Relaxed point defects in Y2BeS4 (Pnma)

Each is one defect in a periodic cell, named by the atoms that it adds and removes. Nearby atoms may have rearranged, and its site needn't be the most stable one. Unless it was free, the lattice is the bulk crystal's, which may come from another functional.

Y in place of one S atom (Be8S31Y17, charge +5), relaxed in r2SCAN:
56
Lattice="0 7.8639 -6.0641 0 7.8639 6.0641 13.3284 0 0" pbc="T T T"
Y 12.935 7.802 -5.913
S 7.821 6.02 -4.575
S 0.71 9.744 -4.494
S 4.365 7.689 -4.435
S 10.882 8.179 -4.394
Be 12.05 9.85 -3.596
Y 2.982 9.723 -3.079
Y 10.249 5.887 -3.02
Y 6.502 11.901 -2.899
Y 6.561 7.915 -2.666
Be 1.161 5.947 -2.502
S 2.194 4.231 -1.673
S 12.51 5.882 -1.694
S 2.045 11.926 -1.655
S 2.096 7.632 -1.605
S 8.816 4.169 -1.473
S 12.078 9.821 -1.521
S 5.266 9.919 -1.546
S 8.87 12.046 -1.474
S 8.828 7.548 -1.368
S 5.829 5.78 -1.327
Be 7.838 5.83 -0.574
Be 8.575 13.689 -0.407
Y 9.754 2.085 -0.072
Y 13.317 3.88 -0.111
Y 9.773 9.794 -0.091
Y 3.457 5.951 0.016
Y 13.226 7.845 -0.004
Y 13.188 11.748 0.046
Y 6.37 15.649 -0.04
Y 3.351 13.49 0.121
Be 5.679 2.788 0.32
Be 5.349 9.851 0.514
S 7.379 9.916 1.21
S 7.332 2.027 1.395
S 4.371 3.765 1.44
S 4.313 8.21 1.373
S 4.501 11.579 1.412
S 1.063 13.793 1.434
S 7.834 5.741 1.507
S 1.133 5.853 1.464
S 11.143 3.695 1.56
S 11.035 8.122 1.611
S 11.003 11.534 1.616
S 0.703 9.79 1.712
Be 12.004 9.816 2.477
Y 6.636 7.825 2.576
Y 10.226 5.859 2.833
Y 3.035 10.045 2.922
Y 6.718 11.815 2.97
Be 0.801 5.256 3.338
S 5.255 6.136 4.307
S 12.49 5.898 4.364
S 5.433 9.844 4.493
S 8.713 7.612 4.597
S 12.049 9.749 4.569

Y in place of one S atom (Be8S31Y17, charge -1), relaxed in r2SCAN:
56
Lattice="0 7.8639 -6.0641 0 7.8639 6.0641 13.3284 0 0" pbc="T T T"
Y 0.027 7.866 -6.027
S 7.86 5.866 -4.525
S 11.146 8.09 -4.44
S 0.91 9.833 -4.333
Be 12.069 9.812 -3.612
Y 10.206 5.858 -3.08
Y 6.642 7.827 -3.07
Y 6.656 3.897 -2.983
Y 6.671 11.848 -2.984
Y 3.167 9.773 -2.796
Be 1.177 5.841 -2.434
S 12.517 5.855 -1.672
S 2.207 4.059 -1.563
S 2.227 7.497 -1.617
S 2.212 12.072 -1.595
S 5.428 1.927 -1.469
S 8.822 7.596 -1.458
S 5.566 9.796 -1.518
S 12.127 9.806 -1.526
S 8.857 4.179 -1.386
S 5.825 5.89 -1.383
S 8.881 12.056 -1.406
S 5.851 13.799 -1.309
Be 7.833 5.891 -0.574
Be 7.873 13.76 -0.559
Y 9.8 1.921 -0.08
Y 9.787 9.797 -0.09
Y 3.059 1.893 0.007
Y 13.296 3.858 0.009
Y 0.018 7.812 -0.024
Y 13.324 11.794 -0.032
Y 3.534 5.809 0.106
Y 3.492 13.762 0.074
Be 5.544 9.818 0.566
Be 5.639 1.997 0.709
S 4.532 8.088 1.337
S 7.52 9.821 1.417
S 4.562 11.582 1.367
S 7.541 1.97 1.456
S 4.504 3.664 1.512
S 1.194 5.872 1.523
S 7.869 5.901 1.525
S 1.178 13.66 1.536
S 11.11 3.641 1.614
S 11.123 8.089 1.574
S 0.763 9.805 1.628
S 11.109 11.52 1.586
Be 12.094 9.803 2.439
Y 3.146 9.83 2.853
Y 10.207 5.889 2.956
Y 6.637 7.848 3.03
Be 1.178 5.869 3.619
S 12.523 5.921 4.391
S 2.237 7.662 4.452
S 12.093 9.799 4.542
S 8.861 7.595 4.639

Y in place of one S atom (Be8S31Y17, charge -3), relaxed in r2SCAN:
56
Lattice="0 7.8639 -6.0641 0 7.8639 6.0641 13.3284 0 0" pbc="T T T"
S 7.847 5.892 -4.519
S 11.18 8.104 -4.464
S 0.954 9.844 -4.329
Be 12.135 9.824 -3.644
Y 10.167 5.888 -3.095
Y 6.625 3.898 -2.964
Y 6.597 7.931 -3.038
Y 6.609 11.704 -2.979
Y 3.38 9.742 -2.847
Be 1.188 5.846 -2.455
S 12.519 5.842 -1.706
S 2.231 4.088 -1.621
S 2.216 7.519 -1.646
S 2.189 12.046 -1.61
S 12.126 9.81 -1.545
S 8.866 4.195 -1.395
S 5.83 5.905 -1.37
S 8.844 7.597 -1.424
S 8.879 12.055 -1.404
S 5.6 9.8 -1.336
S 5.856 13.767 -1.311
Be 7.834 5.898 -0.558
Be 7.864 13.745 -0.549
Y 3.075 1.931 -0.06
Y 9.78 1.923 -0.087
Y 0.008 7.802 -0.056
Y 9.759 9.808 -0.127
Y 13.314 11.815 -0.055
Y 0.079 0.05 -0.001
Y 0.009 3.819 -0.033
Y 3.488 13.741 0.029
Y 3.526 5.827 0.062
Be 5.593 9.818 0.694
Be 5.449 1.901 1.309
S 7.538 1.961 1.39
S 4.552 8.047 1.35
S 4.559 11.607 1.362
S 4.42 3.745 1.515
S 1.184 5.874 1.493
S 7.839 5.871 1.542
S 7.576 9.818 1.492
S 1.179 13.668 1.51
S 11.14 3.647 1.591
S 11.118 8.088 1.552
S 0.749 9.806 1.593
S 11.102 11.527 1.566
Be 12.083 9.809 2.408
Y 3.165 9.82 2.798
Y 10.179 5.873 2.936
Y 6.619 7.853 3.074
Be 1.185 5.848 3.599
S 12.524 5.94 4.361
S 2.265 7.645 4.405
S 5.368 9.792 4.494
S 12.067 9.8 4.51
S 8.877 7.572 4.64

Y in place of one S atom (Be8S31Y17, charge +2, atomic moments summing to 0.6 μB), relaxed in r2SCAN:
56
Lattice="0 7.8639 -6.0641 0 7.8639 6.0641 13.3284 0 0" pbc="T T T"
Y 13.249 7.854 -5.997
S 4.491 8.126 -4.568
S 1.144 5.898 -4.507
S 7.839 5.94 -4.463
S 11.042 8.129 -4.374
S 0.758 9.833 -4.37
Be 12.098 9.83 -3.553
Y 6.508 4.01 -2.968
Y 10.184 5.921 -3.025
Y 6.64 7.919 -2.981
Y 6.643 11.741 -2.985
Y 3.084 9.836 -2.917
Be 1.169 5.891 -2.411
S 12.478 5.898 -1.612
S 2.192 7.588 -1.567
S 2.193 12.074 -1.563
S 12.098 1.965 -1.49
S 2.14 4.184 -1.521
S 12.146 9.83 -1.466
S 5.516 1.964 -1.416
S 5.461 9.831 -1.437
S 8.773 4.087 -1.324
S 5.813 5.966 -1.295
S 8.83 7.56 -1.34
S 8.831 12.099 -1.338
S 5.812 13.691 -1.298
Be 7.768 5.932 -0.486
Be 7.765 13.726 -0.485
Y 9.772 9.829 -0.197
Y 0.02 7.852 0.01
Y 0.02 11.809 0.011
Y 13.246 3.942 0.066
Y 3.496 5.877 0.144
Y 3.499 13.792 0.144
Y 9.234 1.959 0.558
Be 5.319 9.83 0.632
Be 5.461 1.965 0.688
S 4.496 3.67 1.492
S 4.394 8.147 1.497
S 7.552 9.827 1.545
S 4.396 11.513 1.495
S 1.142 5.897 1.557
S 7.843 5.858 1.602
S 0.907 9.831 1.635
S 11.037 3.663 1.689
S 11.113 8.159 1.67
S 11.111 11.5 1.666
Be 12.392 9.829 2.5
Y 10.188 5.871 3.04
Y 6.505 7.783 3.096
Y 3.094 9.833 3.275
Y 9.664 9.831 3.308
Be 1.17 5.906 3.653
S 12.479 5.895 4.452
S 2.14 7.613 4.538
S 8.77 7.707 4.737

Y in place of one S atom (Be8S31Y17, charge +4, atomic moments summing to 0.4 μB), loosely relaxed in r2SCAN:
56
Lattice="0 7.8639 -6.0641 0 7.8639 6.0641 13.3284 0 0" pbc="T T T"
Y 13.307 7.86 -6.008
S 4.514 8.141 -4.566
S 1.153 5.906 -4.503
S 7.851 5.968 -4.439
S 0.827 9.831 -4.387
S 11.149 8.1 -4.299
Be 12.223 9.827 -3.514
Y 6.464 4.026 -3.008
Y 10.216 5.9 -3.004
Y 6.637 7.852 -2.896
Y 3.075 9.834 -2.855
Y 6.642 11.807 -2.899
Be 1.178 5.887 -2.408
S 12.493 5.886 -1.596
S 2.195 7.586 -1.56
S 2.195 12.077 -1.558
S 5.449 1.966 -1.491
S 2.163 4.178 -1.536
S 5.501 9.832 -1.454
S 11.927 1.964 -1.398
S 12.194 9.83 -1.444
S 8.759 4.01 -1.323
S 5.832 5.926 -1.27
S 8.845 7.509 -1.316
S 8.845 12.152 -1.313
S 5.832 13.73 -1.274
Be 7.781 5.883 -0.448
Be 7.778 13.776 -0.447
Y 9.78 9.829 -0.327
Y 0.034 7.844 0.025
Y 0.034 11.817 0.027
Y 13.302 3.936 0.058
Y 3.483 5.88 0.138
Y 3.485 13.786 0.137
Be 4.931 1.967 0.457
Y 9.582 1.958 0.571
Be 5.341 9.832 0.608
S 4.393 8.15 1.449
S 4.396 11.513 1.449
S 4.517 3.656 1.497
S 7.533 9.829 1.497
S 7.855 5.83 1.624
S 1.15 5.891 1.561
S 11.054 8.179 1.646
S 11.057 11.479 1.646
S 0.814 9.829 1.698
S 11.14 3.688 1.767
Be 12.301 9.829 2.525
Y 10.22 5.892 3.061
Y 6.46 7.769 3.055
Y 3.049 9.834 3.189
Y 9.6 9.828 3.212
Be 1.179 5.911 3.655
S 12.494 5.909 4.469
S 2.165 7.62 4.525
S 8.757 7.783 4.744

Y in place of one S atom (Be8S31Y17, charge -2, atomic moments summing to 0.5 μB), relaxed in r2SCAN:
56
Lattice="0 7.8639 -6.0641 0 7.8639 6.0641 13.3284 0 0" pbc="T T T"
Y 0.04 7.886 -6.037
S 11.151 8.101 -4.447
S 0.919 9.84 -4.323
Be 12.084 9.82 -3.621
Y 10.17 5.877 -3.079
Y 6.58 7.84 -3.1
Y 6.633 3.915 -2.988
Y 6.65 11.809 -2.98
Y 3.258 9.756 -2.835
Be 1.177 5.846 -2.436
S 12.515 5.85 -1.681
S 2.222 4.074 -1.581
S 2.226 7.509 -1.622
S 2.213 12.056 -1.591
S 8.808 7.605 -1.454
S 5.579 9.792 -1.466
S 12.125 9.807 -1.531
S 5.429 1.932 -1.442
S 8.849 4.183 -1.39
S 5.817 5.893 -1.368
S 8.883 12.055 -1.409
S 5.85 13.793 -1.31
Be 7.827 5.899 -0.579
Be 7.869 13.753 -0.568
Y 9.796 1.928 -0.095
Y 9.769 9.797 -0.11
Y 3.05 1.911 -0.003
Y 13.312 3.842 -0.007
Y 0.017 7.809 -0.033
Y 13.322 11.799 -0.033
Y 3.53 5.819 0.099
Y 3.503 13.752 0.094
Be 5.561 9.807 0.609
Be 5.613 1.974 0.796
S 4.543 8.069 1.352
S 7.54 9.824 1.443
S 4.55 11.564 1.356
S 7.562 1.971 1.45
S 4.483 3.694 1.509
S 1.186 5.871 1.52
S 7.856 5.896 1.53
S 1.171 13.668 1.533
S 7.868 13.732 1.525
S 11.12 3.65 1.605
S 11.122 8.089 1.566
S 0.77 9.802 1.622
S 11.104 11.519 1.581
Be 12.096 9.807 2.424
Y 10.195 5.886 2.947
Y 3.162 9.817 2.863
Y 6.637 7.855 3.052
Be 1.186 5.852 3.622
S 12.525 5.925 4.384
S 2.255 7.643 4.452
S 12.086 9.8 4.528
S 8.87 7.587 4.641

Be in place of one S atom (Be9S31Y16, charge +2), loosely relaxed in r2SCAN:
56
Lattice="0 7.8639 -6.0641 0 7.8639 6.0641 13.3284 0 0" pbc="T T T"
Y 0.073 7.892 -6.029
S 7.851 5.952 -4.502
S 11.169 8.12 -4.484
S 0.782 9.87 -4.387
Be 12.099 9.841 -3.598
Y 10.229 5.932 -3.082
Y 3.112 9.763 -3.073
Y 6.73 3.975 -3.023
Y 6.695 7.927 -3.036
Y 6.573 11.881 -2.965
Be 1.21 5.886 -2.446
S 12.534 5.913 -1.671
S 2.211 4.196 -1.598
S 2.218 7.598 -1.638
S 2.086 11.916 -1.647
S 12.153 1.93 -1.489
S 5.384 9.849 -1.548
S 12.084 9.855 -1.498
S 5.493 1.944 -1.437
S 8.861 4.222 -1.405
S 5.843 5.931 -1.416
S 8.829 7.631 -1.429
S 8.747 12.139 -1.388
S 5.736 14.088 -1.204
Be 7.839 5.917 -0.572
Be 7.865 13.885 -0.516
Y 9.74 9.853 -0.083
Y 9.79 1.985 -0.047
Y 13.308 3.942 -0.036
Y 13.301 7.887 -0.03
Y 3.566 5.912 0.054
Y 13.191 11.791 0.068
Y 3.407 13.425 0.094
Be 5.433 9.792 0.568
Be 5.553 2.054 0.681
S 7.436 9.887 1.334
S 4.432 3.668 1.445
S 7.499 2.084 1.477
S 1.2 5.92 1.488
S 7.811 5.898 1.538
S 4.449 8.12 1.47
S 4.507 11.487 1.506
S 1.173 13.732 1.511
S 11.132 3.697 1.616
S 11.102 8.117 1.576
S 0.776 9.823 1.669
S 11.053 11.516 1.656
Be 12.09 9.793 2.478
Y 6.733 7.919 2.948
Y 10.183 5.902 2.96
Y 3.059 9.837 3.115
Be 0.913 5.403 3.4
S 12.549 5.94 4.399
S 8.861 7.658 4.632
S 2.636 7.849 4.912
Be 4.676 8.125 5.544

Be in place of one S atom (Be9S31Y16, charge +4), loosely relaxed in r2SCAN:
56
Lattice="0 7.8639 -6.0641 0 7.8639 6.0641 13.3284 0 0" pbc="T T T"
Y 13.312 7.92 -5.941
S 1.269 5.941 -4.51
S 7.746 5.969 -4.445
S 11.142 8.112 -4.372
S 0.833 9.867 -4.348
Be 12.138 9.826 -3.532
Y 6.66 3.956 -2.987
Y 10.242 5.861 -3.045
Y 6.582 11.797 -2.952
Y 2.943 9.928 -2.75
Y 6.897 7.879 -2.732
Be 1.211 5.943 -2.4
S 12.545 5.916 -1.64
S 2.07 12.062 -1.567
S 2.208 4.259 -1.513
S 2.249 7.628 -1.542
S 5.373 9.763 -1.471
S 12.149 1.969 -1.425
S 8.825 4.11 -1.406
S 12.136 9.887 -1.445
S 5.866 5.886 -1.284
S 8.968 7.518 -1.261
S 8.734 12.079 -1.341
Be 7.897 5.79 -0.494
Be 7.981 13.823 -0.439
Y 9.813 1.971 0.02
Y 13.272 7.881 0.036
Y 9.812 9.851 -0.041
Y 13.296 3.964 0.056
Y 13.193 11.854 0.109
Y 3.45 13.473 0.066
Y 3.541 5.913 0.157
Be 5.68 2.363 0.395
Be 5.467 9.791 0.645
S 7.453 9.929 1.321
S 7.359 1.9 1.423
S 4.384 3.515 1.442
S 1.207 5.948 1.548
S 4.469 11.474 1.464
S 7.906 5.758 1.59
S 11.134 3.654 1.676
S 11.066 8.112 1.672
S 0.721 9.851 1.693
S 11.054 11.518 1.688
S 4.52 8.021 1.763
Be 12.053 9.79 2.548
Y 7.099 7.903 2.913
Y 10.297 5.823 3.042
Y 2.907 10.047 3.095
Be 1.183 5.945 3.596
Be 4.42 7.676 3.899
S 12.592 6.011 4.462
S 2.417 7.631 4.53
S 5.379 9.633 4.522
S 5.677 6.135 4.625
S 8.963 7.57 4.751

Be in place of one S atom (Be9S31Y16, charge -2, atomic moments summing to 1.1 μB), loosely relaxed in r2SCAN:
56
Lattice="0 7.8639 -6.0641 0 7.8639 6.0641 13.3284 0 0" pbc="T T T"
Y 0.048 7.896 -5.967
S 1.204 5.886 -4.52
S 4.528 8.13 -4.548
S 11.139 8.121 -4.456
S 0.888 9.83 -4.327
Be 12.208 9.829 -3.598
Y 10.244 5.83 -3.162
Y 6.833 7.934 -3.024
Y 6.827 11.733 -3.024
Y 3.647 9.832 -2.512
Be 1.214 5.911 -2.416
S 12.539 5.857 -1.631
S 12.2 1.965 -1.508
S 8.841 4.096 -1.541
S 2.204 4.199 -1.531
S 2.227 7.591 -1.54
S 12.098 9.83 -1.505
S 2.229 12.072 -1.539
S 5.887 5.872 -1.418
S 9.01 7.446 -1.423
S 9.007 12.214 -1.421
S 5.884 13.792 -1.418
Be 6.154 9.836 -1.086
Be 7.887 5.808 -0.628
Be 7.883 13.852 -0.628
Y 9.571 9.828 -0.255
Y 9.826 1.964 -0.111
Y 13.32 7.865 -0.007
Y 13.323 11.794 -0.007
Y 0.05 3.9 0.097
Y 3.615 5.86 0.108
Y 3.614 13.809 0.108
Be 5.482 1.969 0.608
Be 4.92 9.83 0.588
S 7.12 9.825 0.991
S 7.528 1.97 1.248
S 4.524 3.668 1.515
S 1.202 5.912 1.544
S 7.908 5.91 1.467
S 11.085 8.177 1.543
S 11.086 11.483 1.542
S 7.903 13.749 1.468
S 11.14 3.674 1.605
S 4.268 8.076 1.572
S 4.269 11.585 1.569
S 0.808 9.83 1.664
Be 12.118 9.829 2.431
Y 10.243 5.958 2.903
Y 6.63 7.869 2.912
Y 6.627 11.791 2.91
Y 3.068 9.832 3.249
Be 1.212 5.885 3.647
S 12.538 5.936 4.435
S 2.199 7.598 4.53
S 8.844 7.699 4.523
S 5.496 9.832 4.516

Be in place of one S atom (Be9S31Y16, charge -4), loosely relaxed in r2SCAN:
56
Lattice="0 7.8639 -6.0641 0 7.8639 6.0641 13.3284 0 0" pbc="T T T"
Y 0.058 7.888 -5.978
S 4.513 8.109 -4.551
S 1.203 5.883 -4.519
S 11.146 8.115 -4.457
S 0.878 9.832 -4.354
Be 12.212 9.83 -3.609
Y 10.209 5.831 -3.166
Y 6.838 7.955 -2.982
Y 6.834 11.717 -2.987
Y 3.73 9.835 -2.486
Be 1.207 5.926 -2.412
S 12.525 5.858 -1.637
S 8.86 4.079 -1.543
S 2.203 4.219 -1.537
S 2.208 7.605 -1.542
S 12.093 9.832 -1.512
S 2.204 12.058 -1.548
S 5.907 5.826 -1.401
S 9.033 7.427 -1.4
S 9.029 12.236 -1.4
S 5.907 13.839 -1.4
Be 6.093 9.843 -1.152
Be 7.903 5.789 -0.627
Be 7.899 13.874 -0.627
Y 9.504 9.831 -0.288
Y 9.819 1.964 -0.085
Y 13.32 7.862 -0.01
Y 13.323 11.799 -0.01
Y 0.058 3.907 0.082
Y 3.649 5.897 0.098
Y 3.651 13.762 0.091
Be 5.461 1.965 0.641
Be 4.919 9.822 0.564
S 7.11 9.816 1.008
S 7.52 1.967 1.232
S 4.511 3.684 1.511
S 1.197 5.911 1.543
S 7.915 5.905 1.463
S 11.084 8.175 1.536
S 11.086 11.489 1.533
S 7.905 13.76 1.465
S 11.146 3.682 1.604
S 4.265 8.08 1.595
S 4.264 11.568 1.59
S 0.809 9.831 1.665
Be 12.111 9.831 2.414
Y 10.212 5.961 2.899
Y 6.638 7.887 2.905
Y 6.634 11.772 2.897
Y 3.09 9.83 3.28
Be 1.202 5.872 3.65
S 12.524 5.938 4.432
S 2.198 7.579 4.526
S 8.865 7.718 4.522
S 5.495 9.831 4.538
S 12.191 9.83 4.544

Be in place of one S atom (Be9S31Y16, charge +3, atomic moments summing to 0.4 μB), relaxed in r2SCAN:
56
Lattice="0 7.8639 -6.0641 0 7.8639 6.0641 13.3284 0 0" pbc="T T T"
Y 13.321 7.918 -5.957
S 1.226 5.937 -4.496
S 7.735 5.913 -4.463
S 11.153 8.118 -4.39
S 0.833 9.869 -4.349
Be 12.15 9.824 -3.539
Y 10.201 5.89 -3.059
Y 6.599 11.797 -2.984
Y 6.65 3.937 -2.93
Y 6.682 7.86 -2.877
Y 3.048 9.852 -2.844
Be 1.189 5.953 -2.389
S 12.514 5.915 -1.627
S 2.192 4.256 -1.518
S 2.22 7.629 -1.523
S 12.14 9.869 -1.451
S 2.2 12.053 -1.519
S 12.139 1.975 -1.437
S 8.844 4.148 -1.394
S 8.852 7.588 -1.365
S 5.407 9.806 -1.435
S 8.748 12.089 -1.359
S 5.847 5.874 -1.264
Be 7.888 5.853 -0.521
Be 7.957 13.814 -0.453
Y 9.796 9.843 -0.072
Y 9.805 1.983 0.023
Y 13.276 7.872 0.044
Y 13.297 3.963 0.059
Y 13.264 11.836 0.068
Y 3.53 5.915 0.16
Y 3.505 13.592 0.187
Be 5.557 2.138 0.533
Be 5.483 9.813 0.666
S 7.395 1.921 1.425
S 4.41 3.574 1.444
S 7.47 9.94 1.361
S 4.476 11.489 1.495
S 7.939 5.791 1.573
S 1.204 5.931 1.56
S 11.076 11.544 1.644
S 11.137 3.659 1.68
S 11.056 8.126 1.662
S 0.725 9.842 1.702
S 4.523 8.031 1.759
Be 12.043 9.823 2.527
Y 7.088 7.895 2.924
Y 10.312 5.837 3.047
Y 2.918 10.039 3.104
Be 1.255 5.879 3.623
Be 4.433 7.69 3.925
S 12.626 5.989 4.447
S 2.413 7.618 4.512
S 5.687 6.117 4.604
S 5.356 9.593 4.564
S 8.964 7.573 4.755

Be in place of one S atom (Be9S31Y16, charge +1, atomic moments summing to 0.6 μB), loosely relaxed in r2SCAN:
56
Lattice="0 7.8639 -6.0641 0 7.8639 6.0641 13.3284 0 0" pbc="T T T"
S 7.841 5.936 -4.514
S 11.178 8.125 -4.487
S 0.806 9.873 -4.391
Be 12.128 9.84 -3.608
Y 10.191 5.961 -3.083
Y 6.571 7.935 -3.121
Y 3.2 9.764 -3.109
Y 6.715 3.971 -3.005
Y 6.567 11.86 -2.953
Be 1.204 5.89 -2.444
S 12.522 5.906 -1.676
S 2.219 7.605 -1.656
S 2.086 11.908 -1.659
S 2.212 4.2 -1.594
S 8.779 7.666 -1.467
S 5.398 9.845 -1.495
S 12.092 9.853 -1.504
S 5.496 1.922 -1.387
S 8.859 4.237 -1.396
S 5.818 5.937 -1.42
S 8.765 12.13 -1.393
S 5.755 14.047 -1.229
Be 7.823 5.949 -0.593
Be 7.864 13.867 -0.53
Y 9.795 1.988 -0.054
Y 9.73 9.835 -0.104
Y 0.087 0.031 0.023
Y 13.318 3.939 -0.035
Y 3.564 5.935 0.049
Y 13.309 7.884 -0.037
Y 13.207 11.789 0.058
Y 3.414 13.427 0.083
Be 5.444 9.799 0.602
Be 5.535 2.042 0.782
S 4.441 3.736 1.44
S 7.452 9.873 1.363
S 7.527 2.086 1.475
S 1.2 5.919 1.487
S 7.803 5.901 1.525
S 4.445 8.12 1.484
S 4.503 11.496 1.518
S 1.172 13.726 1.515
S 11.144 3.699 1.613
S 11.106 8.117 1.574
S 11.055 11.526 1.638
S 0.79 9.825 1.674
Be 12.096 9.807 2.463
Y 10.169 5.902 2.943
Y 6.711 7.893 2.974
Y 3.086 9.837 3.143
Be 0.901 5.365 3.389
S 12.544 5.929 4.384
S 8.867 7.651 4.629
S 12.16 9.805 4.561
S 2.633 7.865 4.922
Be 4.671 8.094 5.623

Be in place of one S atom (Be9S31Y16, charge -1, atomic moments summing to 0.5 μB), loosely relaxed in r2SCAN:
56
Lattice="0 7.8639 -6.0641 0 7.8639 6.0641 13.3284 0 0" pbc="T T T"
Y 0.052 7.892 -5.953
S 1.213 5.883 -4.514
S 4.53 8.151 -4.544
S 11.142 8.126 -4.448
S 0.901 9.829 -4.303
Be 12.212 9.828 -3.585
Y 10.272 5.842 -3.146
Y 6.817 7.879 -3.075
Y 3.556 9.833 -2.528
Be 1.21 5.903 -2.416
S 12.539 5.858 -1.617
S 12.21 1.966 -1.493
S 8.847 4.112 -1.54
S 2.206 4.201 -1.523
S 2.224 7.591 -1.545
S 12.111 9.829 -1.489
S 2.228 12.074 -1.544
S 5.886 5.862 -1.436
S 8.975 7.498 -1.448
S 8.971 12.159 -1.446
S 5.885 13.805 -1.435
Be 6.058 9.832 -1.093
Be 7.884 5.824 -0.646
Be 7.883 13.834 -0.645
Y 9.66 9.825 -0.186
Y 9.837 1.964 -0.113
Y 0.001 7.86 0.008
Y 0.005 11.798 0.007
Y 0.056 3.902 0.111
Y 3.604 5.876 0.098
Y 3.604 13.798 0.1
Be 5.497 1.972 0.583
Be 4.874 9.824 0.606
S 7.097 9.824 0.884
S 7.53 1.971 1.269
S 4.527 3.652 1.52
S 1.211 5.915 1.549
S 7.92 5.927 1.458
S 7.918 13.731 1.458
S 11.144 3.668 1.613
S 4.266 8.069 1.588
S 11.096 8.171 1.567
S 11.097 11.487 1.564
S 4.265 11.587 1.577
S 0.814 9.83 1.673
Be 12.137 9.829 2.455
Y 10.27 5.944 2.917
Y 6.642 7.874 2.899
Y 6.634 11.791 2.895
Y 6.81 3.926 2.992
Y 3.061 9.833 3.264
Be 1.209 5.894 3.648
S 12.538 5.934 4.447
S 2.2 7.597 4.54
S 8.853 7.681 4.527
S 5.521 9.834 4.504

Be in place of one S atom (Be9S31Y16, charge -3, atomic moments summing to 0.5 μB), loosely relaxed in r2SCAN:
56
Lattice="0 7.8639 -6.0641 0 7.8639 6.0641 13.3284 0 0" pbc="T T T"
Y 0.051 7.885 -5.963
S 1.21 5.883 -4.515
S 4.515 8.123 -4.544
S 11.139 8.124 -4.461
S 0.88 9.831 -4.335
Be 12.205 9.83 -3.601
Y 10.219 5.839 -3.161
Y 6.83 7.952 -2.998
Y 6.824 11.716 -3.002
Y 3.671 9.831 -2.511
Be 1.21 5.911 -2.411
S 12.531 5.855 -1.632
S 12.21 1.966 -1.509
S 8.854 4.098 -1.538
S 2.202 4.197 -1.531
S 2.22 7.589 -1.536
S 12.098 9.831 -1.505
S 2.22 12.073 -1.535
S 5.901 5.853 -1.41
S 9.023 7.446 -1.409
S 9.017 12.214 -1.407
S 5.897 13.809 -1.411
Be 6.11 9.837 -1.134
Be 7.9 5.808 -0.624
Be 7.895 13.854 -0.625
Y 9.533 9.829 -0.266
Y 9.818 1.964 -0.12
Y 13.314 7.854 -0.004
Y 13.316 11.805 -0.003
Y 0.052 3.912 0.099
Y 3.646 5.858 0.104
Y 3.644 13.806 0.101
Be 5.47 1.968 0.628
Be 4.911 9.827 0.567
S 7.108 9.823 0.983
S 7.535 1.968 1.241
S 4.507 3.671 1.518
S 1.207 5.912 1.548
S 7.921 5.906 1.464
S 11.084 8.173 1.545
S 11.084 11.487 1.543
S 7.911 13.758 1.465
S 11.139 3.672 1.6
S 4.269 8.072 1.572
S 4.273 11.587 1.57
S 0.805 9.831 1.66
Be 12.115 9.83 2.428
Y 10.22 5.952 2.906
Y 6.647 7.9 2.89
Y 6.65 11.756 2.89
Y 3.086 9.832 3.246
Be 1.208 5.885 3.652
S 12.531 5.938 4.435
S 2.198 7.599 4.53
S 8.854 7.699 4.525
S 5.486 9.831 4.533

Be in place of one Y atom (Be9S32Y15, charge -1), relaxed in r2SCAN:
56
Lattice="0 7.8639 -6.0641 0 7.8639 6.0641 13.3284 0 0" pbc="T T T"
Be 0.005 7.782 -4.792
S 1.095 6.062 -4.557
S 4.468 8.133 -4.648
S 11.319 8.01 -4.497
S 0.803 9.634 -4.458
Be 12.139 9.815 -3.598
Y 10.233 5.839 -3.077
Y 6.671 7.865 -3.069
Y 3.114 9.843 -2.952
Be 1.185 5.915 -2.455
S 2.216 4.207 -1.665
S 12.525 5.901 -1.612
S 2.196 7.62 -1.586
S 5.492 9.845 -1.568
S 2.16 12.042 -1.612
S 8.863 7.588 -1.464
S 12.131 9.817 -1.514
S 8.868 12.045 -1.471
S 8.828 4.162 -1.442
S 5.852 5.908 -1.402
S 5.867 13.739 -1.397
Be 7.855 5.875 -0.586
Be 7.867 13.743 -0.595
Y 9.888 1.915 -0.14
Y 0.012 3.795 -0.096
Y 9.765 9.815 -0.108
Y 13.223 11.939 -0.104
Y 3.49 13.849 -0.026
Y 3.542 5.892 0.059
Y 0.018 7.873 0.054
Be 5.484 1.962 0.543
Be 5.456 9.865 0.539
S 7.506 1.952 1.333
S 4.472 3.665 1.412
S 4.486 8.137 1.363
S 7.464 9.84 1.355
S 4.443 11.558 1.392
S 1.193 5.819 1.461
S 7.893 5.904 1.512
S 11.074 11.566 1.525
S 7.88 13.756 1.513
S 11.16 3.621 1.581
S 11.114 8.149 1.569
S 0.78 9.943 1.59
Be 12.109 9.884 2.428
Y 6.692 3.933 2.981
Y 10.319 5.899 2.987
Y 6.657 7.858 3.012
Y 6.624 11.799 3
Y 3.066 9.775 3.069
Be 1.179 5.96 3.589
S 12.544 6.028 4.368
S 2.266 7.588 4.366
S 5.46 9.834 4.505
S 12.076 9.884 4.474
S 8.857 7.584 4.614
